Relaxed structures: amorphous Si88H7C5 at 2.274 g/cm³

A learned potential made each cell by melting and quenching, and DFT then relaxed it at 0 K.

A cell of the glass, at a fixed density (C5H8Si94), relaxed in r2SCAN+rVV10:
107
Lattice="12.5519 0 0 0 12.5519 0 0 0 12.5519" pbc="T T T"
Si 8.843 0.294 0.192
Si 7.517 2.252 0.371
Si 0.205 7.679 0.493
C 7.627 9.389 0.615
Si 5.346 1.595 0.789
Si 3.021 3.957 0.838
Si 3.553 6.233 0.766
Si 6.732 6.065 0.886
Si 0.724 4.013 1.11
Si 4.351 10.155 1.174
Si 8.237 4.272 1.326
Si 11.467 9.502 1.312
Si 7.881 11.073 1.512
Si 12.2 2.044 1.608
C 5.118 6.337 1.635
Si 5.686 12.004 1.704
Si 1.271 0.333 1.942
Si 7.795 7.931 1.859
Si 1.74 7.104 2.136
Si 4.338 2.83 2.506
Si 9.969 8.411 2.695
Si 0.12 10.965 2.759
Si 0.615 5.25 3.054
Si 3.809 9.103 3.218
Si 5.097 7.133 3.254
Si 3.019 1.068 3.356
Si 9.185 4.946 3.361
Si 11.069 6.318 3.418
Si 1.518 9.086 3.447
C 6.841 7.797 3.526
Si 8.731 10.341 3.593
Si 11.511 2.188 3.824
Si 4.868 12.302 3.862
Si 11.416 12.422 4.298
Si 5.832 3.07 4.427
Si 7.825 6.478 4.469
H 5.69 0.641 4.724
Si 9.598 3.139 4.73
Si 6.955 9.315 4.656
Si 0.667 3.567 4.823
C 4.651 6.105 4.783
Si 7.805 1.685 4.899
H 2.567 6.52 4.907
Si 4.86 10.282 4.89
Si 9.172 12.156 4.928
C 3.424 5.985 5.31
Si 2.062 1.669 5.372
H 4.852 2.524 5.417
Si 6.143 5.194 5.458
Si 0.766 8.404 5.518
Si 11.537 6.906 5.636
Si 0.43 0.072 5.967
Si 9.28 7.393 6.08
H 3.21 5.372 6.188
H 4.229 10.227 6.242
H 7.506 1.639 6.37
Si 12.298 4.831 6.597
Si 0.643 10.4 6.714
Si 10.188 3.838 6.869
Si 7.841 9.091 6.893
Si 9.075 11.15 7.088
H 5.879 2.777 7.283
H 4.84 8.164 7.255
Si 3.055 1.299 7.485
Si 8.995 5.674 7.591
Si 6.689 5.617 7.748
Si 1.702 8.399 7.711
Si 11.162 10.26 7.828
Si 12.226 1.005 8.012
Si 6.07 7.899 8.065
Si 5.063 2.117 8.335
Si 10.234 2.108 8.433
Si 11.875 8.078 8.354
Si 8.712 0.375 8.598
Si 0.946 4.595 8.627
Si 1.417 2.321 8.83
Si 2.556 12.017 8.934
Si 2.995 5.589 9.155
Si 0.18 11.619 9.242
Si 10.362 6.523 9.268
Si 6.682 0.931 9.587
Si 8.006 9.945 9.734
Si 4.376 3.79 9.823
Si 6.489 4.633 9.853
Si 4.02 10.497 9.958
Si 11.785 4.906 10.154
Si 12.381 9.377 10.18
Si 5.253 8.17 10.366
Si 6.201 11.27 10.413
Si 9.17 11.786 10.627
Si 2.357 1.152 10.663
Si 7.72 2.806 10.664
Si 10.155 3.058 10.7
Si 3.269 6.966 11.01
Si 6.774 6.479 11.164
Si 9.061 6.87 11.156
Si 1.619 8.548 11.427
Si 11.99 12.255 11.373
Si 3.879 2.531 11.727
Si 10.852 10.215 11.732
Si 8.811 9.073 11.758
Si 2.832 10.424 12.008
Si 6.029 9.629 12.192
Si 9.825 4.983 12.318
Si 1.539 12.295 12.305
Si 10.846 1.447 12.351
Si 12.084 5.522 12.365

A cell of the glass, at a fixed density (C6H6Si91), relaxed in r2SCAN+rVV10:
103
Lattice="12.4361 0 0 0 12.4361 0 0 0 12.4361" pbc="T T T"
Si 10.486 9.156 0.235
Si 1.07 4.312 0.43
Si 3.748 7.561 0.48
Si 8.424 7.986 0.583
Si 1.468 10.992 0.834
Si 8.329 0.059 1.096
Si 11.009 1.101 1.377
Si 10.253 11.223 1.363
Si 3.638 11.592 1.405
Si 9.123 3.513 1.464
Si 11.324 4.486 1.459
Si 12.238 8.063 1.58
C 9.189 1.662 1.699
Si 4.89 2.629 1.714
Si 2.539 2.924 1.683
Si 5.495 10.086 1.675
Si 5.573 4.823 2.2
Si 4.417 8.263 2.671
Si 6.822 11.671 2.692
Si 11.043 6.371 2.832
Si 8.692 7.06 2.776
Si 0.806 9.881 2.796
C 1.476 2.204 2.862
Si 12.163 2.762 2.932
Si 7.816 4.88 2.957
H 2.187 6.041 3.086
Si 5.426 0.993 3.41
Si 9.151 1.229 3.548
Si 10.14 11.536 3.633
Si 3.501 12.118 3.711
Si 2.963 9.73 3.841
Si 4.553 6.136 3.89
C 2.696 5.804 4.03
Si 1.577 0.941 4.196
Si 12.397 11.564 4.206
H 2.508 4.751 4.265
Si 8.119 10.667 4.388
Si 7.998 8.414 4.663
C 11.855 3.246 4.837
H 2.246 6.415 4.818
Si 7.178 1.4 4.88
Si 11.568 5.172 4.93
H 12.165 8.314 4.967
Si 10.275 2.27 5.285
Si 7.779 5.013 5.346
H 0.368 5.755 5.514
Si 3.7 8.824 5.853
Si 0.867 2.458 5.955
Si 5.996 8.289 5.985
Si 5.754 5.961 6.079
Si 7.169 11.869 6.145
Si 8.188 2.969 6.247
Si 9.746 5.825 6.302
Si 11.721 8.712 6.349
Si 12.152 11.034 6.432
H 3.576 4.373 6.55
Si 9.458 8.139 6.511
Si 10.637 0.429 6.758
Si 2.463 3.722 7.309
Si 5.362 11.541 7.631
Si 8.65 0.045 7.89
Si 12.34 1.528 7.911
Si 0.543 7.51 8.034
Si 2.738 8.542 7.965
Si 6.223 9.351 8.093
Si 0.974 11.842 8.214
Si 3.142 10.904 8.28
Si 7.765 2.185 8.396
Si 1.161 5.226 8.617
Si 5.662 5.708 8.594
Si 9.84 5.672 8.633
Si 8.414 8.672 8.613
Si 5.561 1.266 8.734
Si 3.535 2.556 9.139
Si 4.7 7.815 9.086
Si 12.099 3.493 9.304
Si 7.772 6.523 9.336
Si 11.204 7.389 9.599
C 10.468 4.289 9.715
Si 12.419 10.732 10.044
Si 9.248 11.582 9.983
Si 9.124 3.047 10.164
Si 10.403 9.514 10.274
Si 4.768 4.235 10.453
Si 3.605 10.632 10.595
Si 2.227 1.338 10.739
Si 5.945 0.754 10.948
Si 10.201 1.102 10.866
Si 0.968 5.735 10.985
Si 11.023 5.559 11.17
Si 4.847 8.77 11.213
Si 1.612 9.684 11.314
Si 0.43 2.672 11.396
Si 7.532 11.656 11.522
Si 0.417 12.359 11.637
Si 7.465 6.258 11.671
Si 3.926 0.178 11.805
C 11.643 1.333 12.011
Si 5.982 2.802 11.972
Si 7.981 3.978 11.967
Si 1.474 7.589 12.29
Si 6.784 9.537 12.258
Si 5.168 5.765 12.412

A cell of the glass, at a fixed density (C5H8Si93), relaxed in r2SCAN+rVV10:
106
Lattice="12.5083 0 0 0 12.5083 0 0 0 12.5083" pbc="T T T"
Si 10.715 5.379 0.125
Si 7.344 2.734 0.219
Si 5.828 10.947 0.6
H 4.843 7.907 0.679
Si 11.082 9.874 0.844
H 0.005 10.314 0.782
Si 5.253 3.634 0.882
Si 10.952 7.556 1.074
Si 8.13 10.654 1.061
Si 3.769 1.765 1.306
Si 1.87 5.8 1.368
Si 2.237 9.189 1.366
Si 0.914 3.699 1.499
Si 7.758 8.304 1.557
Si 2.255 11.501 1.605
Si 10.369 1.986 1.682
Si 5.47 8.848 1.665
Si 0.579 7.633 1.972
Si 11.239 4.185 2.064
Si 4.486 12.122 2.096
Si 8.139 1.831 2.198
Si 9.923 10.967 2.615
Si 2.159 2.283 2.919
Si 5.086 4.696 3.04
Si 3.383 6.232 3.049
Si 11.204 0.421 3.141
Si 3.7 8.571 3.148
Si 8.619 6.909 3.21
Si 1.066 0.154 3.302
Si 10.706 5.893 3.721
Si 7.939 3.48 3.772
Si 7.344 0.337 3.876
Si 6.942 5.526 4.145
Si 5.585 11.334 4.1
Si 12.404 7.593 4.234
Si 3.966 3.012 4.285
Si 9.671 10.245 4.792
Si 6.33 2.187 4.896
Si 8.456 8.287 5.036
Si 6.272 9.196 5.155
Si 11.899 9.713 5.167
Si 10.48 1.115 5.331
Si 3.047 6.155 5.378
Si 0.999 11.527 5.399
Si 9.266 3.068 5.582
Si 4.128 8.281 5.567
Si 8.671 12.182 5.684
Si 10.404 5.065 5.935
Si 4.855 12.386 6.076
Si 3.507 1.809 6.192
Si 0.991 6.853 6.229
Si 6.969 5.442 6.6
Si 12.162 0.423 6.781
Si 8.955 6.743 6.768
Si 2.918 11.342 6.866
Si 7.177 3.106 7.072
Si 3.586 4.896 7.23
Si 11.761 9.312 7.433
Si 6.913 9.729 7.356
Si 6.888 12.082 7.369
Si 1.491 1.813 7.518
Si 12.195 5.34 7.471
H 8.405 9.528 7.48
Si 4.836 2.946 7.719
Si 3.356 9.268 7.668
H 10.869 3.043 7.808
Si 1.271 8.402 8.101
Si 1.568 4.107 8.217
Si 5.319 6.107 8.191
Si 11.279 11.352 8.445
Si 10.337 7.685 8.464
H 10.516 1.5 8.608
C 10.416 2.588 8.691
Si 2.33 0.038 8.785
Si 8.612 3.012 9.003
C 11.389 6.192 8.99
Si 6.076 8.193 8.961
H 10.976 2.907 9.579
Si 7.44 12.039 9.694
Si 9.354 10.551 9.777
C 9.434 8.578 9.896
Si 4.363 9.413 9.933
Si 0.546 11.572 9.938
Si 4.343 2.863 9.999
Si 8.156 5.042 10.032
Si 5.83 4.727 10.074
C 11.639 5.532 10.102
Si 7.913 7.446 10.189
Si 0.916 9.163 10.347
Si 2.403 4.219 10.432
Si 3.814 0.57 10.532
Si 8.275 1.537 10.835
H 10.098 8.442 10.768
Si 5.425 11.36 10.784
H 12.161 8.617 10.938
C 11.845 4.835 11.209
Si 0.147 1.05 11.354
Si 0.575 3.431 11.612
Si 2.792 8.542 11.57
Si 2.924 6.182 11.78
Si 9.771 11.176 11.988
Si 10.377 0.941 12.06
Si 5.162 5.633 12.095
Si 8.499 4.795 12.319
Si 2.302 0.578 12.362
Si 7.238 6.776 12.374

A cell of the glass, at a fixed density (C5H8Si94), relaxed in r2SCAN+rVV10:
107
Lattice="12.5519 0 0 0 12.5519 0 0 0 12.5519" pbc="T T T"
Si 9.788 8.191 0.004
Si 8.321 4.904 0.135
Si 12.481 5.7 0.053
Si 11.891 0.973 0.214
Si 3.094 2.921 0.173
Si 10.542 4.307 0.25
Si 11.415 11.309 0.565
C 2.517 1.192 0.691
Si 0.427 9.579 0.663
Si 10.007 2.163 1.055
Si 6.36 12.228 1.075
Si 4.014 5.811 1.23
H 7.116 0.889 1.51
C 2.89 4.263 1.501
Si 3.951 0.276 1.584
Si 5.797 8.813 1.652
Si 1.332 5.376 1.839
Si 1.008 1.241 1.861
Si 3.488 9.088 1.93
Si 10.498 7.894 2.33
Si 7.804 5.276 2.371
H 3.168 3.782 2.455
Si 5.868 6.614 2.54
H 5.848 2.714 2.592
Si 0.194 8.49 2.733
Si 2.313 7.277 2.808
Si 6.673 10.695 2.809
Si 11.26 11.665 2.843
H 7.44 3.945 2.943
Si 3.061 11.153 3.037
Si 4.981 1.663 3.184
Si 10.658 1.376 3.349
Si 12.025 4.835 3.318
Si 9.831 5.907 3.411
Si 0.924 11.992 3.379
Si 0.222 2.627 3.522
Si 10.588 9.744 3.897
H 4.014 2.344 4.101
Si 8.389 10.326 4.333
Si 5.916 12.425 4.353
Si 5.665 7.465 4.735
Si 2.267 6.641 5.095
Si 3.928 11.658 5.224
Si 0.176 5.706 5.335
Si 1.826 2.859 5.382
Si 7.733 8.331 5.416
Si 9.719 1.361 5.552
H 7.264 3.352 5.586
Si 9.336 6.613 5.633
Si 7.888 12.32 5.639
Si 0.648 12.149 5.722
Si 4.56 9.408 5.765
Si 3.275 4.806 6.071
Si 11.316 9.397 6.12
Si 11.406 7.178 6.436
Si 2.367 0.887 6.519
Si 5.443 5.818 6.488
Si 2.575 8.437 6.536
Si 0.179 3.824 6.749
Si 0.915 10.084 6.72
H 4.769 1.946 6.843
Si 7.052 4.19 6.812
Si 11.124 12.472 6.767
Si 10.4 3.15 7.024
H 6.132 0.89 7.138
Si 6.478 9.211 7.172
Si 9.096 5.078 7.358
C 5.351 1.466 7.646
Si 9.906 10.571 7.6
Si 7.624 11.194 7.74
Si 1.979 4.607 8.025
C 2.528 1.189 8.444
Si 5.722 7.356 8.36
Si 6.307 2.873 8.539
Si 3.622 8.275 8.631
Si 4.207 0.394 8.692
Si 11.783 7.118 8.731
Si 1.445 10.524 8.992
Si 3.795 10.563 8.956
Si 11.519 0.335 9.078
Si 10.183 2.21 9.186
Si 2.791 2.912 9.393
Si 1.25 0.245 9.497
Si 9.918 5.839 9.499
Si 1.219 6.148 9.537
Si 10.695 10.754 9.805
Si 7.989 1.928 9.913
Si 12.326 9.077 9.872
Si 7.135 12.297 9.855
Si 4.862 3.816 10.13
Si 10.938 3.928 10.508
Si 6.313 7.31 10.66
Si 2.799 7.476 10.693
Si 4.991 0.312 10.841
Si 0.654 4.345 10.87
C 1.948 2.993 11.142
Si 8.491 6.687 11.23
Si 4.176 10.664 11.259
Si 4.514 5.956 11.387
Si 1.382 1.234 11.628
Si 7.474 11.149 11.815
Si 12.007 7.928 11.921
Si 6.013 9.323 11.869
Si 9.654 10.432 11.909
Si 5.336 2.413 11.95
Si 7.77 2.678 12.18
Si 2.566 9.324 12.327

A cell of the glass, at a fixed density (C5H8Si94), relaxed in r2SCAN+rVV10:
107
Lattice="12.5519 0 0 0 12.5519 0 0 0 12.5519" pbc="T T T"
H 10.482 8.265 0.02
H 0.834 8.019 0.227
C 10.526 9.322 0.314
H 11.596 9.515 0.465
Si 3.545 9.885 0.665
Si 0.614 4.881 0.808
H 7.555 3.346 0.908
Si 4.28 7.573 0.917
Si 5.411 11.291 0.85
H 10.22 1.241 1.071
Si 10.884 4.503 1.236
Si 0.294 12.295 1.28
Si 6.479 6.463 1.383
Si 0.72 7.173 1.46
Si 2.262 1.261 1.561
Si 6.232 3.567 1.59
Si 7.519 8.497 1.881
Si 10.311 2.394 2.015
Si 9.772 9.208 2.05
Si 1.602 3.42 2.389
Si 2.771 7.098 2.595
C 6.462 5.121 2.725
Si 2.681 10.503 2.727
Si 11.388 7.705 2.805
Si 5.695 12.238 3.023
Si 10.341 5.669 3.129
Si 0.421 10.78 3.112
Si 3.377 0.073 3.32
Si 6.263 1.922 3.293
Si 12.256 2.382 3.393
Si 8.517 2.56 3.548
Si 8.173 4.862 3.695
Si 2.854 5.068 3.692
Si 6.21 8.688 3.887
Si 3.824 8.838 3.889
Si 9.281 10.688 3.892
Si 5.22 5.121 4.218
Si 0.096 0.264 4.265
Si 12.156 9.026 4.548
Si 6.979 10.791 4.464
Si 11.568 5.35 5.08
Si 5.317 3.011 5.249
Si 10.527 12.373 5.212
Si 2.173 0.618 5.311
Si 1.346 5.782 5.404
H 4.973 0.002 5.541
Si 9.503 1.891 5.505
Si 11.481 3.08 5.511
Si 6.229 6.861 5.478
Si 10.024 9.125 5.481
Si 8.191 5.644 5.953
Si 1.208 8.049 5.967
Si 3.112 9.334 6.06
Si 10.153 6.898 6.164
Si 3.123 2.635 6.273
Si 7.083 10.897 6.825
Si 5.588 0.11 6.903
Si 2.229 11.399 6.886
Si 6.283 2.261 7.246
Si 1.852 4.418 7.249
Si 9.272 10.133 7.453
Si 10.777 11.855 7.522
Si 8.543 2.178 7.584
Si 12.534 3.068 7.587
Si 5.702 6.82 7.739
Si 8.729 4.447 8
Si 4.045 8.406 7.959
Si 0.403 8.381 8.142
Si 0.24 10.745 8.134
Si 3.77 12.386 8.33
Si 10.978 7.133 8.376
Si 10.984 4.716 8.491
Si 5.865 9.814 8.541
Si 3.611 2.16 8.559
C 5.321 2.907 8.72
Si 5.492 4.787 8.918
Si 9.536 0.65 9.075
Si 7.287 8.087 9.087
H 7.183 11.337 9.228
Si 0.408 1.404 9.33
Si 9.545 8.788 9.385
Si 2.097 5.566 9.477
Si 2.412 8.09 9.607
Si 7.501 4.552 10.039
Si 4.472 11.015 10.014
Si 0.8 11.669 10.21
Si 2.099 2.557 10.38
Si 6.241 2.602 10.404
Si 7.806 12.195 10.371
Si 11.014 1.634 10.573
Si 11 3.996 10.671
Si 4.055 5.126 10.672
C 6.577 0.891 10.832
Si 0.757 4.429 11.036
Si 2.548 10.171 10.984
Si 4.196 7.329 11.193
Si 6.456 8.038 11.198
Si 9.922 10.384 11.471
Si 5.121 0.119 11.578
H 10.822 6.719 11.714
C 8.281 11.027 11.687
Si 11.58 12.179 11.722
Si 7.572 6.031 11.879
Si 9.892 5.582 12.019
Si 3.382 1.614 12.09
Si 4.822 3.469 12.165
Si 7.071 9.945 12.526

A cell of the glass, at a fixed density (C6H6Si92), relaxed in r2SCAN+rVV10:
104
Lattice="12.4801 0 0 0 12.4801 0 0 0 12.4801" pbc="T T T"
Si 10.74 7.012 0.307
Si 6.231 5.596 0.526
Si 9.261 11.866 0.46
Si 3.889 5.083 0.614
Si 2.641 10.682 0.579
Si 10.394 1.566 0.662
C 9.849 8.619 0.699
Si 3.476 8.561 0.886
Si 5.576 9.767 0.887
Si 7.098 2.328 1.094
Si 8.095 7.964 1.124
H 11.714 4.623 1.283
Si 0.79 11.799 1.403
Si 3.66 1.146 1.692
Si 0.855 4.715 1.798
H 8.175 2.935 1.938
Si 5.082 2.909 2.014
C 7.048 9.289 1.989
Si 4.425 11.447 2.02
Si 10.834 5.679 2.227
H 8.486 6.975 2.191
Si 8.191 10.809 2.28
Si 10.203 9.456 2.355
Si 12.275 10.285 2.833
Si 10.6 2.259 2.926
Si 3.797 5.606 2.931
Si 6.151 5.99 2.881
Si 1.696 0.904 2.953
Si 0.39 2.817 3.133
Si 3.298 7.916 3.117
Si 9.547 4.23 3.586
Si 0.193 6.181 3.57
Si 6.443 8.255 3.55
Si 1.059 8.388 3.663
Si 7.983 12.162 4.145
C 4.668 8.688 4.201
Si 5.536 2.974 4.283
Si 7.289 4.587 4.345
Si 4.742 10.592 4.273
Si 9.533 8.862 4.493
Si 10.062 0.681 4.551
Si 11.85 11.613 4.734
Si 3.428 4.166 4.776
C 7.735 8.657 4.958
Si 1.426 0.197 5.203
Si 1.055 3.667 5.202
C 0.074 5.314 5.33
Si 6.646 1.215 5.371
Si 7.054 10.451 5.378
Si 10.682 4.991 5.526
H 10.136 6.412 5.593
Si 4.211 8.05 5.949
Si 0.713 8.669 5.946
Si 3.349 11.565 5.949
Si 11.159 9.825 6.011
Si 8.845 1.694 6.363
Si 3.926 5.747 6.411
Si 7.63 5.248 6.6
Si 7.739 7.653 6.634
Si 0.903 1.893 6.805
Si 0.465 6.509 6.781
Si 2.623 9.542 6.949
Si 5.132 0.337 6.97
Si 9.489 3.867 7.275
Si 6.227 10.752 7.547
Si 5.775 8.418 7.601
Si 5.624 4.822 7.715
Si 9.652 0.227 8.005
Si 2.307 5.812 8.087
Si 10.32 10.43 8.059
Si 4.86 2.52 8.244
Si 9.398 8.226 8.259
Si 11.647 1.425 8.489
Si 2.533 2.127 8.47
Si 11.474 6.923 8.539
Si 5.471 6.738 9.227
H 8.936 0.409 9.32
Si 2.415 9.185 9.283
Si 10.538 3.333 9.433
Si 1.809 4.073 9.572
Si 7.144 11.215 9.576
Si 3.27 7.126 9.801
Si 0.25 8.461 9.844
Si 12.119 5.067 10.028
Si 2.407 0.418 10.135
Si 8.374 9.256 10.123
Si 11.526 10.415 10.111
Si 0.077 0.051 10.197
Si 5.321 2.602 10.563
Si 3.241 10.827 10.74
Si 6.801 7.758 10.813
Si 5.939 0.317 10.873
Si 5.507 10.49 11.128
Si 9.174 2.704 11.318
Si 3.267 3.556 11.445
Si 0.307 6.844 11.603
Si 7.101 3.771 11.723
H 9.866 6.313 11.787
Si 9.874 9.938 11.775
Si 7.842 0.833 11.956
Si 2.641 6.804 12.05
Si 2.351 1.57 12.198
Si 0.036 0.935 12.366
C 7.054 7.108 12.4
